Relaxed point defects in Sr3AlO4F (I4/mcm)

Each is one defect in a periodic cell, named by the atoms that it adds and removes. Nearby atoms may have rearranged, and its site needn't be the most stable one. Unless it was free, the lattice is the bulk crystal's, which may come from another functional.

F in place of one Al atom (Al7F9O32Sr24, charge -2), loosely relaxed in r2SCAN:
72
Lattice="-6.7538 -6.7538 0 6.7538 -6.7538 0 0 0 11.1585" pbc="T T T"
Sr 2.26 -5.623 0.008
Sr -1.108 -4.527 0.04
Sr 1.137 -2.23 0.035
Sr 4.557 -7.896 0.06
Sr -1.083 -11.189 0.159
F -3.359 -10.11 0.173
O 1.084 -11.191 1.402
O -0.843 -8.858 1.39
O -4.361 -7.67 1.644
O -2.379 -5.845 1.567
O -0.898 -2.428 1.616
O 2.389 -7.715 1.684
O 4.359 -5.85 1.683
O 0.986 -4.342 1.651
Sr 0.096 -13.097 2.725
F -1.038 -10.054 2.707
Al -3.349 -6.722 2.74
Sr 2.804 -10.106 2.779
Al 3.394 -6.787 2.837
Sr 3.222 -3.461 2.835
Al -0.019 -3.404 2.794
Sr 0.096 -7.061 2.88
O -2.42 -7.679 3.907
O 2.444 -5.766 3.934
O -4.322 -5.738 3.883
O 1.041 -2.527 3.932
O 4.278 -7.744 4.01
O -0.929 -4.339 3.984
O -1 -11.296 4.137
O 1.09 -9.065 4.178
Sr -1.087 -9.058 5.412
Sr -4.5 -7.895 5.531
Sr -2.228 -5.609 5.539
Sr -1.118 -2.24 5.522
Sr 1.131 -11.212 5.585
F -6.721 -6.77 5.558
F 0.003 -6.743 5.646
Sr 1.13 -4.528 5.587
F 3.38 -3.394 5.627
Sr 2.281 -7.876 5.715
Sr 4.477 -5.686 5.661
F -3.338 -3.385 5.838
O -0.939 -11.138 7.229
O -2.375 -7.724 7.174
O -4.375 -5.868 7.188
O 0.96 -2.398 7.205
O 0.895 -9.102 7.291
O 4.442 -7.667 7.312
O 2.446 -5.782 7.303
O -0.892 -4.376 7.262
Al -3.365 -6.787 8.297
Sr -0.051 -6.793 8.31
Sr -6.729 -6.735 8.342
Sr -3.348 -10.143 8.381
Al -0.029 -10.142 8.364
Al 3.438 -6.724 8.434
Sr -3.302 -3.361 8.42
Al 0.05 -3.366 8.374
O 0.99 -11.083 9.443
O -4.296 -7.773 9.442
O -2.402 -5.795 9.412
O -1.034 -9.234 9.494
O 2.527 -7.75 9.532
O 1.07 -4.25 9.518
O -0.956 -2.445 9.501
O 4.335 -5.709 9.567
F 0.04 -6.747 10.914
F -6.747 -6.75 11.015
Sr -4.467 -5.635 11.044
F -3.318 -3.378 11.045
Sr 1.171 -9.042 11.113
Sr -2.286 -7.829 11.064

F in place of one Al atom (Al7F9O32Sr24, charge -4), relaxed in r2SCAN:
72
Lattice="-6.7538 -6.7538 0 6.7538 -6.7538 0 0 0 11.1585" pbc="T T T"
Sr -1.069 -11.212 0.046
Sr 1.082 -9.062 0.048
Sr -1.131 -4.516 0.031
Sr 1.135 -2.246 0.034
Sr 2.23 -5.605 0.121
O -1.056 -9.056 1.321
O 1.026 -11.165 1.369
O -4.37 -7.651 1.57
O 2.458 -7.704 1.589
O -2.481 -5.766 1.571
O 4.332 -5.83 1.594
O 0.902 -4.29 1.596
O -0.967 -2.411 1.569
Sr 0.023 -13.362 2.638
Sr 3.244 -10.167 2.625
Al -3.392 -6.743 2.729
Al 3.442 -6.817 2.821
Al -0.03 -3.349 2.768
Sr -2.533 -10.236 2.904
Sr 0.141 -7.571 2.91
O 4.432 -7.786 3.905
O -4.365 -5.762 3.854
O -1.016 -4.249 3.939
O 0.873 -2.369 3.941
O -1.003 -11.812 3.96
F -0.674 -9.422 3.973
O 1.716 -9.128 3.954
O -2.505 -7.642 3.957
O 2.488 -5.884 3.974
Sr 0.964 -11.085 5.156
Sr 1.157 -4.537 5.447
Sr -4.557 -7.851 5.508
Sr -2.281 -5.577 5.508
Sr -1.119 -2.257 5.549
F -3.345 -10.148 5.623
F 0.014 -6.796 5.611
Sr 2.353 -7.9 5.677
Sr 4.519 -5.727 5.669
F -3.275 -3.39 5.914
F 0.013 -0.097 5.891
Sr -1.24 -8.906 6.012
O -2.558 -7.555 7.22
O -4.464 -5.679 7.212
O -0.847 -4.448 7.217
O 1.055 -2.518 7.218
O -1.004 -11.082 7.261
O 0.936 -9.121 7.259
O 4.35 -7.712 7.323
O 2.38 -5.762 7.314
Al -3.503 -6.628 8.332
Al 0.033 -3.412 8.343
Sr 0.019 -13.44 8.351
Al 0.007 -10.141 8.352
Sr 3.311 -10.146 8.37
Sr 0.071 -6.656 8.39
Al 3.366 -6.741 8.417
Sr 3.274 -3.453 8.405
O -1.012 -9.135 9.367
O -4.439 -7.654 9.429
O -2.487 -5.685 9.431
O 0.958 -11.083 9.463
O 2.399 -7.715 9.515
O 4.322 -5.765 9.521
O 0.986 -4.351 9.507
O -0.946 -2.452 9.453
F -0.006 -6.723 10.931
F 3.404 -10.098 11.038
Sr -2.294 -7.834 11.025
F 6.717 -6.783 11.023
F 3.347 -3.367 10.956
Sr 4.503 -7.88 11.114
Sr -4.497 -5.64 11.112

F in place of one Al atom (Al7F9O32Sr24, charge -1, atomic moments summing to 0.8 μB), loosely relaxed in r2SCAN:
72
Lattice="-6.7538 -6.7538 0 6.7538 -6.7538 0 0 0 11.1585" pbc="T T T"
Sr 4.546 -7.85 0.009
Sr 2.272 -5.615 0.016
F -3.371 -10.086 0.213
Sr -1.093 -11.127 0.307
O -0.716 -8.646 1.39
O 1.129 -11.103 1.504
O -4.367 -7.663 1.647
O -2.425 -5.754 1.587
O -0.954 -2.392 1.614
O 2.424 -7.71 1.665
O 4.399 -5.892 1.693
O 0.914 -4.361 1.689
Al -3.354 -6.707 2.748
Sr 0.109 -13.369 2.754
F -1.367 -10.129 2.759
Sr 3.121 -10.144 2.778
Sr 0.089 -6.795 2.808
Al 3.41 -6.804 2.828
Al -0.09 -3.369 2.79
Sr 3.059 -3.394 2.807
O -2.411 -7.652 3.893
O -4.316 -5.76 3.905
O 2.426 -5.801 3.921
O 0.946 -2.439 3.908
O 4.285 -7.787 4.003
O -1.005 -4.32 3.955
O 1.157 -9.206 4.077
O -0.74 -11.545 4.197
Sr -1.094 -9.124 5.268
F 0.015 -6.792 5.494
F 3.394 -3.42 5.475
Sr 1.196 -11.257 5.618
Sr -4.479 -7.895 5.557
Sr -2.225 -5.646 5.574
Sr 1.124 -4.525 5.587
Sr -1.12 -2.257 5.593
Sr 2.275 -7.896 5.672
Sr 4.456 -5.698 5.669
F 0.024 -0.045 5.698
F -3.325 -3.391 5.81
O -0.972 -11.13 7.244
O -2.379 -7.759 7.177
O -4.337 -5.857 7.219
O 1.015 -2.452 7.195
O 0.897 -9.123 7.253
O 4.378 -7.681 7.3
O 2.399 -5.806 7.265
O -0.866 -4.411 7.267
Al -3.351 -6.804 8.315
Sr -0.009 -6.829 8.322
Sr 0.012 -13.451 8.378
Sr -3.301 -10.136 8.373
Al -0.044 -10.129 8.367
Al 3.401 -6.712 8.421
Sr -3.339 -3.362 8.399
Al 0.079 -3.384 8.369
O -2.415 -5.799 9.441
O 1.002 -11.052 9.454
O -1.034 -9.207 9.504
O -4.315 -7.756 9.463
O 2.468 -7.719 9.51
O 1.079 -4.255 9.538
O -0.921 -2.417 9.474
O 4.318 -5.707 9.56
F 0.03 -6.716 10.933
F -3.314 -3.364 11.044
F 0.016 -13.455 11.081
Sr 1.2 -9.008 11.138
Sr -2.295 -7.811 11.068
Sr -4.479 -5.614 11.054
Sr -1.108 -4.506 11.142
Sr 1.12 -2.215 11.153

F in place of one Al atom (Al7F9O32Sr24, charge -3, atomic moments summing to 0.9 μB), loosely relaxed in r2SCAN:
72
Lattice="-6.7538 -6.7538 0 6.7538 -6.7538 0 0 0 11.1585" pbc="T T T"
Sr 4.557 -7.864 0.029
Sr 2.266 -5.626 0.016
Sr 1.112 -2.206 0.031
F -3.398 -10.086 0.183
Sr -1.091 -11.079 0.328
O -0.62 -8.533 1.276
O 1.094 -11.142 1.392
O 2.442 -7.718 1.644
O -2.441 -5.76 1.553
O -0.967 -2.441 1.593
O -4.337 -7.693 1.661
O 4.374 -5.876 1.687
O 0.896 -4.373 1.683
F -1.501 -9.942 2.551
Al -3.346 -6.693 2.741
Sr 0.082 -13.085 2.789
Sr 2.847 -10.111 2.783
Al 3.419 -6.818 2.835
Sr 3.019 -3.45 2.812
Al -0.113 -3.392 2.797
Sr 0.163 -6.927 2.92
O -2.381 -7.595 3.904
O 2.421 -5.818 3.918
O -4.316 -5.746 3.904
O 0.928 -2.473 3.925
O 4.311 -7.781 4.003
O -0.975 -4.354 3.99
O 1.144 -9.016 4.129
O -0.715 -11.544 4.327
Sr -1.06 -9.219 5.103
F 3.371 -3.432 5.443
Sr -4.476 -7.913 5.544
Sr 1.159 -11.243 5.637
F 0.005 -6.763 5.633
Sr 4.524 -5.712 5.642
Sr -2.229 -5.649 5.569
Sr 1.134 -4.549 5.601
Sr -1.111 -2.257 5.581
Sr 2.287 -7.887 5.72
F -3.307 -3.389 5.837
F 0.076 -0.143 5.86
O -2.397 -7.789 7.179
O -4.324 -5.869 7.201
O 1.065 -2.514 7.193
O -0.999 -11.15 7.308
O 0.901 -9.123 7.284
O 4.413 -7.684 7.333
O 2.417 -5.775 7.319
O -0.868 -4.403 7.287
Sr -0.062 -6.865 8.273
Al -3.363 -6.823 8.305
Sr -0.003 -13.436 8.386
Sr -3.306 -10.158 8.363
Al -0.047 -10.134 8.37
Al 3.426 -6.71 8.435
Sr -3.305 -3.371 8.397
Al 0.098 -3.39 8.38
O 1.022 -11.064 9.418
O -2.404 -5.825 9.416
O -1.025 -9.206 9.511
O -4.329 -7.77 9.453
O 2.523 -7.747 9.517
O -0.914 -2.426 9.475
O 4.318 -5.712 9.596
O 1.097 -4.224 9.572
F 0.055 -6.698 10.817
F -0.002 -13.47 11.039
Sr -4.494 -5.62 11.046
F -3.293 -3.375 10.995
Sr 1.227 -9.037 11.074
Sr -2.31 -7.803 11.072
Sr -1.109 -4.528 11.154

O in place of one Sr atom (Al8F8O33Sr23, charge -2), loosely relaxed in r2SCAN:
72
Lattice="-6.7538 -6.7538 0 6.7538 -6.7538 0 0 0 11.1585" pbc="T T T"
Sr -4.507 -5.65 0.049
Sr -1.121 -11.34 0.066
Sr 4.554 -7.902 0.075
Sr 1.128 -2.213 0.057
O 1.255 -10.85 1.563
O -0.873 -9.23 1.566
O -4.132 -7.841 1.627
O 2.375 -7.746 1.618
O -2.344 -5.842 1.601
O 4.113 -5.701 1.615
O 0.959 -4.364 1.593
O -1.095 -2.643 1.627
Al 0.093 -10.181 2.721
Sr 3.217 -3.409 2.662
Al -3.303 -6.772 2.776
Sr -0.009 -6.833 2.764
Al 3.321 -6.782 2.772
Al -0.017 -3.453 2.771
Sr -3.342 -3.412 2.794
O -0.435 -11.722 3.605
O -1.475 -10.679 3.916
O 4.144 -7.838 3.933
O -2.317 -7.693 3.932
O 2.336 -5.857 3.928
O -4.115 -5.712 3.934
O -0.938 -4.414 3.939
O 1.058 -2.627 3.914
O 0.886 -9.235 3.992
Sr 1.184 -11.349 5.534
Sr -4.532 -7.912 5.471
Sr 4.571 -5.67 5.473
Sr -1.111 -2.219 5.476
Sr -1.13 -8.977 5.64
Sr 2.238 -7.924 5.585
Sr -2.22 -5.641 5.595
Sr 1.149 -4.537 5.59
F -3.352 -3.395 5.64
F 0.018 -6.77 5.736
F 3.363 -3.389 5.719
F 0.031 -0.056 5.827
O -0.944 -11.125 7.166
O -2.448 -7.753 7.238
O 4.348 -7.771 7.21
O -4.299 -5.784 7.236
O 2.483 -5.801 7.215
O -0.984 -4.285 7.237
O 1.005 -2.434 7.213
O 1.005 -9.237 7.262
Al 3.433 -6.77 8.344
Sr -3.348 -3.387 8.325
Sr 3.377 -3.395 8.33
Al 0.008 -10.213 8.351
Al -3.386 -6.782 8.368
Sr 0.022 -6.776 8.38
Al 0.016 -3.348 8.352
Sr 0.026 -0.031 8.394
O 0.933 -11.19 9.496
O -0.958 -9.231 9.458
O -4.357 -7.727 9.505
O 2.436 -7.697 9.467
O -2.369 -5.865 9.481
O 4.397 -5.82 9.484
O 0.949 -4.366 9.458
O -0.901 -2.37 9.506
F -3.33 -3.396 10.918
F 3.369 -3.405 11.047
Sr 1.171 -9.025 11.082
Sr -2.213 -7.941 11.126
F 0.015 -6.79 11.065
Sr 2.243 -5.651 11.105
Sr -1.119 -4.54 11.109
F 0.016 -0.018 11.068

O in place of one Sr atom (Al8F8O33Sr23, charge -4), loosely relaxed in r2SCAN:
72
Lattice="-6.7538 -6.7538 0 6.7538 -6.7538 0 0 0 11.1585" pbc="T T T"
Sr 1.13 -2.146 0.031
F 3.358 -10.115 0.106
Sr 1.105 -8.957 0.088
Sr -2.236 -7.922 0.056
F -0.046 -6.723 0.085
Sr -4.686 -5.651 0.116
Sr 2.198 -5.6 0.052
Sr -1.197 -4.511 0.059
Sr -1.112 -11.39 0.164
Sr 4.569 -7.869 0.216
F 3.411 -3.464 0.2
O 1.038 -10.917 1.716
O -0.951 -9.123 1.746
O -4.182 -7.839 1.672
O -2.378 -5.826 1.735
O 4.136 -5.694 1.71
O 0.915 -4.363 1.698
O -1.13 -2.616 1.726
O 2.318 -7.658 1.754
Al -3.389 -6.781 2.83
Sr -0.039 -6.748 2.801
Sr -3.411 -3.421 2.826
Al -0.01 -3.381 2.837
Sr 3.345 -3.362 2.798
Al -0.018 -10.116 2.869
Al 3.318 -6.722 2.869
O -1.104 -10.923 4.013
O 0.943 -9.187 4.024
O -2.462 -7.755 3.995
O 4.154 -7.766 4.019
O 2.386 -5.752 4.02
O -4.199 -5.697 3.958
O -0.951 -4.325 4.004
O 1.049 -2.56 3.998
F -0.014 -6.771 5.526
Sr -1.166 -2.202 5.544
Sr 1.148 -11.323 5.593
F 3.384 -10.095 5.597
Sr -1.16 -9 5.64
Sr -4.571 -7.861 5.598
Sr 2.204 -7.886 5.622
Sr -2.221 -5.649 5.586
Sr 4.509 -5.614 5.561
Sr 1.097 -4.493 5.635
F 6.703 -6.745 5.811
F 3.348 -3.385 5.766
O -4.056 -5.677 7.062
O 0.897 -9.146 7.205
O -2.448 -7.732 7.244
O 2.315 -5.806 7.233
O -0.926 -11.13 7.35
O 4.187 -7.733 7.291
O -0.937 -4.413 7.267
O 0.834 -2.371 7.274
Sr -3.24 -10.17 8.421
Al 0.051 -10.09 8.431
Al -3.496 -6.831 8.437
Sr -0.147 -6.759 8.437
Al 3.198 -6.754 8.41
Sr -3.393 -3.547 8.418
Al -0.05 -3.401 8.407
Sr 6.262 -6.894 8.499
F -5.13 -6.329 9.036
O -0.965 -9.161 9.529
O 4.181 -5.766 9.512
O -1.127 -2.515 9.504
O 1.156 -10.735 9.611
O -3.894 -8.238 9.554
O 2.201 -7.607 9.554
O -2.47 -5.848 9.557
O 0.879 -4.349 9.564
O 6.655 -6.788 11.006

O in place of one Sr atom (Al8F8O33Sr23, charge -3, atomic moments summing to 0.9 μB), loosely relaxed in r2SCAN:
72
Lattice="-6.7538 -6.7538 0 6.7538 -6.7538 0 0 0 11.1585" pbc="T T T"
Sr -1.118 -11.339 0.083
Sr 4.548 -7.907 0.075
Sr -4.518 -5.638 0.073
Sr 1.124 -2.202 0.072
O 1.203 -10.841 1.55
O -0.901 -9.257 1.554
O -4.124 -7.806 1.636
O 2.371 -7.757 1.607
O -2.339 -5.829 1.578
O 4.096 -5.717 1.593
O 0.953 -4.353 1.577
O -1.102 -2.641 1.633
Sr 3.254 -3.362 2.635
Al -0.036 -10.314 2.814
Sr 3.321 -10.14 2.798
Sr -0.007 -6.939 2.782
Al 3.305 -6.786 2.757
Al -3.281 -6.73 2.777
Al -0.018 -3.459 2.772
O -0.133 -11.988 3.575
O -1.572 -10.494 3.9
O 4.135 -7.839 3.917
O -2.288 -7.623 3.938
O 2.313 -5.879 3.913
O -4.062 -5.665 3.94
O 1.069 -2.624 3.909
O 0.896 -9.249 3.971
O -0.922 -4.406 3.959
Sr 4.685 -5.606 5.286
Sr 1.191 -11.341 5.521
Sr -4.527 -7.909 5.473
Sr -1.115 -2.219 5.475
Sr -1.136 -8.978 5.625
Sr 2.251 -7.905 5.588
Sr -2.207 -5.629 5.601
Sr 1.164 -4.54 5.581
F -3.349 -3.382 5.642
F 0.024 -6.767 5.746
F 3.329 -3.384 5.815
F 0.041 -0.085 5.871
O -0.94 -11.13 7.164
O -2.454 -7.751 7.245
O 4.323 -7.817 7.227
O -4.292 -5.773 7.244
O 2.437 -5.828 7.237
O -0.99 -4.268 7.244
O 1.004 -2.427 7.219
O 1.01 -9.22 7.283
Al 0.004 -10.213 8.345
Al 3.427 -6.78 8.337
Sr -3.358 -3.382 8.313
Sr 3.395 -3.425 8.324
Al -3.386 -6.777 8.373
Sr 0.043 -6.782 8.375
Al 0.019 -3.341 8.356
Sr 0.015 -0.016 8.386
O 0.926 -11.192 9.491
O -0.969 -9.24 9.453
O -4.366 -7.711 9.514
O 2.433 -7.692 9.486
O -2.365 -5.865 9.484
O 4.397 -5.823 9.472
O 0.948 -4.363 9.46
O -0.883 -2.359 9.52
F -3.338 -3.393 10.905
F 3.359 -3.4 11.04
Sr 1.142 -9.037 11.109
Sr -2.214 -7.934 11.125
F 0.01 -6.793 11.064
Sr 2.23 -5.65 11.104
Sr -1.118 -4.534 11.116
F 0.008 -0.018 11.063

O in place of one Al atom (Al7F8O33Sr24, charge +1), loosely relaxed in r2SCAN:
72
Lattice="-6.7538 -6.7538 0 6.7538 -6.7538 0 0 0 11.1585" pbc="T T T"
Sr 4.508 -7.881 0.025
Sr 2.248 -5.626 0.025
Sr -1.113 -11.246 0.096
Sr 1.115 -9.017 0.091
O 1.07 -11.197 1.503
O -1.055 -9.073 1.516
O -2.409 -5.786 1.649
O 0.963 -4.336 1.648
O -0.965 -2.417 1.649
O -4.342 -7.72 1.651
O 2.407 -7.74 1.726
O 4.354 -5.778 1.731
Sr -3.419 -10.047 2.745
Sr -6.662 -6.785 2.734
Sr -0.082 -6.715 2.74
Sr -3.342 -3.468 2.738
Al -3.375 -6.752 2.779
Al 3.376 -6.757 2.834
Al -0.002 -3.377 2.78
O 0.001 -10.124 3.112
O -0.815 -10.921 3.93
O 0.797 -9.31 3.94
O -2.409 -7.715 3.912
O -4.343 -5.787 3.91
O -0.965 -4.346 3.904
O 0.968 -2.411 3.901
O 4.328 -7.706 3.981
O 2.411 -5.805 3.969
F -0.014 -13.469 5.491
F -3.345 -10.147 5.492
F 3.342 -10.114 5.502
F 0.014 -6.786 5.51
Sr -4.522 -7.899 5.577
Sr 2.265 -7.866 5.628
Sr -2.234 -5.606 5.579
Sr 4.487 -5.64 5.624
Sr 1.134 -4.509 5.567
Sr -1.135 -2.242 5.563
Sr 1.183 -11.309 5.668
Sr -1.184 -8.951 5.669
O -0.958 -11.088 7.206
O 0.957 -9.174 7.21
O -2.425 -7.715 7.229
O 4.332 -7.703 7.234
O -4.331 -5.796 7.228
O 2.427 -5.8 7.231
O -0.965 -4.338 7.224
O 0.961 -2.411 7.22
Al -0.002 -10.132 8.368
Sr 3.385 -10.097 8.413
Al -3.376 -6.756 8.353
Al 3.378 -6.751 8.395
Sr 6.722 -6.76 8.423
Sr 0.026 -6.748 8.422
Al 0 -3.374 8.353
Sr 3.371 -3.402 8.417
O 0.962 -11.1 9.484
O -0.968 -9.167 9.486
O -4.341 -7.719 9.484
O 2.413 -7.718 9.519
O -2.404 -5.799 9.483
O 4.342 -5.785 9.522
O 0.967 -4.339 9.489
O -0.965 -2.412 9.492
Sr -2.263 -7.86 11.084
F 0.002 -6.736 11.129
Sr -4.484 -5.65 11.072
Sr -1.124 -4.504 11.134
F -3.357 -3.379 11.116
F 3.359 -3.375 11.132
Sr 1.124 -2.249 11.136
F 0 -0.018 11.125

O in place of one Al atom (Al7F8O33Sr24, charge -1), loosely relaxed in r2SCAN:
72
Lattice="-6.7538 -6.7538 0 6.7538 -6.7538 0 0 0 11.1585" pbc="T T T"
Sr 4.534 -7.907 0.025
Sr 2.228 -5.602 0.019
F -3.345 -10.122 0.142
Sr -1.136 -4.517 0.058
Sr 1.133 -2.244 0.066
O 0.944 -10.897 1.448
O -0.743 -9.117 1.443
O -4.389 -7.636 1.587
O -2.398 -5.859 1.57
O 2.394 -7.716 1.667
O 4.341 -5.833 1.667
O 0.935 -4.367 1.656
O -0.926 -2.395 1.659
O -0.269 -10.343 2.119
Al -3.384 -6.749 2.728
Al 3.37 -6.772 2.819
Al -0.009 -3.396 2.807
Sr 3.042 -9.969 2.898
Sr 0.135 -6.987 2.881
Sr 6.61 -6.618 2.885
Sr 3.563 -3.563 2.902
O -2.428 -7.756 3.841
O -4.344 -5.752 3.846
O 4.321 -7.743 3.941
O 2.425 -5.783 3.933
O -0.944 -4.346 3.976
O 0.961 -2.444 3.953
O 1.102 -9.017 4.129
O -1.137 -11.267 4.155
Sr -1.083 -9.064 5.448
Sr 1.056 -11.225 5.468
Sr -4.509 -7.895 5.53
Sr -2.254 -5.624 5.533
Sr 1.122 -4.514 5.577
Sr -1.138 -2.265 5.574
F 0.005 -0.05 5.6
Sr 2.263 -7.866 5.723
F -0.018 -6.733 5.651
Sr 4.468 -5.675 5.704
F -3.366 -3.393 5.69
F 3.345 -3.379 5.664
O -2.408 -7.714 7.195
O -4.374 -5.819 7.201
O 0.951 -2.403 7.24
O -0.957 -11.138 7.264
O 0.94 -9.144 7.291
O 4.383 -7.713 7.307
O 2.396 -5.78 7.301
O -0.952 -4.353 7.263
Sr -3.387 -10.115 8.332
Sr -6.726 -6.766 8.323
Al -3.386 -6.764 8.322
Sr -0.049 -6.743 8.316
Al -0.019 -10.147 8.36
Al 3.395 -6.736 8.408
Sr -3.355 -3.41 8.351
Al 0.01 -3.371 8.391
O 0.963 -11.088 9.497
O -1.014 -9.21 9.493
O -4.315 -7.733 9.489
O 2.468 -7.715 9.519
O -2.442 -5.788 9.47
O 4.316 -5.754 9.536
O 1.004 -4.298 9.521
O -0.962 -2.427 9.525
Sr 1.181 -8.949 11.014
F -0.006 -6.763 11.016
F -0.001 -13.479 11.11
Sr -1.153 -11.279 11.097
Sr -2.272 -7.869 11.108
Sr -4.496 -5.639 11.105
F -3.387 -3.388 11.12

O in place of one Al atom (Al7F8O33Sr24, charge -3), loosely relaxed in r2SCAN:
72
Lattice="-6.7538 -6.7538 0 6.7538 -6.7538 0 0 0 11.1585" pbc="T T T"
F -3.388 -10.09 0.01
Sr 4.53 -7.877 0.032
Sr 2.251 -5.608 0.021
Sr -1.107 -4.491 0.053
Sr -1.084 -11.174 0.211
O -0.945 -8.959 1.348
O 1.053 -11.286 1.386
O -4.332 -7.664 1.599
O 4.322 -5.862 1.622
O -2.402 -5.794 1.568
O 1.006 -4.23 1.581
O -0.798 -2.27 1.606
O 2.375 -7.743 1.684
Sr -3.447 -9.949 2.599
Sr -6.614 -6.626 2.647
Sr 2.712 -10.176 2.731
Al -3.344 -6.706 2.726
Sr 0.021 -7.335 2.835
Al 3.373 -6.765 2.819
Al 0.035 -3.323 2.765
O -1.73 -10.723 3.909
O -2.431 -7.693 3.885
O -4.299 -5.753 3.888
O 2.378 -5.839 3.941
O -0.917 -4.219 3.948
O 1.085 -2.427 3.905
O 4.338 -7.679 3.976
O -0.602 -11.616 4.09
O 1.054 -9.127 4.184
Sr -1.098 -9.03 5.525
Sr -2.188 -5.575 5.486
Sr 1.161 -4.51 5.519
Sr -1.116 -2.207 5.523
Sr 1.196 -11.214 5.612
Sr -4.467 -7.882 5.589
Sr 2.297 -7.857 5.648
F 0.006 -6.732 5.571
Sr 4.504 -5.619 5.585
F -6.675 -6.804 5.702
F -3.308 -3.36 5.83
F 3.321 -3.343 5.957
O -0.876 -11.143 7.215
O -2.279 -7.6 7.173
O -4.327 -5.824 7.191
O -0.851 -4.403 7.21
O 0.88 -2.319 7.231
O 0.925 -9.073 7.279
O 4.42 -7.648 7.293
O 2.359 -5.841 7.29
Sr 0.01 -13.48 8.283
Al 0.005 -10.121 8.35
Al -3.307 -6.722 8.296
Sr 0.012 -6.732 8.267
Al 0.02 -3.369 8.348
Sr 3.415 -10.086 8.417
Al 3.4 -6.732 8.41
Sr -3.326 -10.164 8.451
O 1.066 -11.016 9.423
O -1.03 -9.228 9.446
O -4.241 -7.746 9.4
O -2.397 -5.703 9.424
O 2.522 -7.764 9.538
O 4.284 -5.688 9.528
O 1.067 -4.228 9.488
O -1.015 -2.497 9.496
F -6.749 -6.756 10.897
F 0.049 -6.687 10.862
Sr -2.216 -7.81 11.048
Sr -4.461 -5.637 11.005
Sr 1.094 -9.029 11.129
F -3.336 -3.356 11.146
Sr 1.143 -2.204 11.092

O in place of one Al atom (Al7F8O33Sr24, charge -5), relaxed in r2SCAN:
72
Lattice="-6.7538 -6.7538 0 6.7538 -6.7538 0 0 0 11.1585" pbc="T T T"
F -3.439 -10.055 0.125
Sr 4.584 -7.856 0.067
Sr 2.295 -5.579 0.069
Sr -1.055 -4.625 0.056
Sr 1.072 -2.179 0.064
Sr -1.123 -10.839 0.271
O -0.531 -8.413 0.73
O 1.258 -10.904 1.34
O -4.342 -7.707 1.636
O -2.547 -5.727 1.57
O 0.956 -4.265 1.64
O -1.062 -2.571 1.586
O 2.501 -7.833 1.666
O 4.319 -5.892 1.679
O -1.413 -10.095 2.541
Al -3.424 -6.703 2.748
Sr -0.106 -12.221 2.762
Sr 3.139 -10.14 2.758
Sr -0.116 -8.083 2.828
Al 3.382 -6.842 2.846
Al -0.095 -3.402 2.799
Sr 3.125 -3.429 2.825
O -2.499 -7.66 3.927
O -4.331 -5.706 3.914
O 4.258 -7.808 4.035
O 2.486 -5.809 3.968
O -1.093 -4.228 4.001
O 0.952 -2.561 3.971
O 1.324 -9.353 4.224
O -0.737 -11.415 4.704
Sr -1.174 -9.241 5.418
Sr -4.534 -7.914 5.516
Sr -2.238 -5.653 5.514
Sr 1.097 -4.607 5.533
F -0.036 -6.84 5.577
F 3.328 -3.454 5.565
Sr -1.078 -2.228 5.56
Sr 2.266 -7.931 5.706
Sr 4.439 -5.762 5.687
Sr 1.239 -11.226 5.751
F -3.231 -3.366 5.979
F 0.094 -0.142 5.972
O -2.456 -7.775 7.14
O 1.08 -2.574 7.134
O -4.255 -5.804 7.215
O 0.738 -9.113 7.269
O 4.455 -7.653 7.305
O 2.343 -5.862 7.34
O -0.839 -4.448 7.331
O -1.117 -11.217 7.409
Sr -0.187 -6.898 8.175
Al -3.395 -6.825 8.303
Sr -0.062 -13.391 8.438
Al -0.16 -10.145 8.382
Al 3.436 -6.737 8.427
Sr -3.11 -3.382 8.436
Al 0.156 -3.388 8.379
Sr 3.373 -3.433 8.379
O 0.919 -11.06 9.421
O -1.249 -9.199 9.354
O 2.737 -7.933 9.446
O -4.454 -7.706 9.399
O -2.408 -5.867 9.419
O -0.887 -2.419 9.442
O 4.261 -5.715 9.607
O 1.222 -4.077 9.579
F 0.286 -6.49 10.419
F -3.174 -3.456 10.912
Sr 1.358 -9.015 10.959
Sr -4.519 -5.593 11.047
F -0.019 -13.414 11.06
Sr -2.407 -7.792 11.061
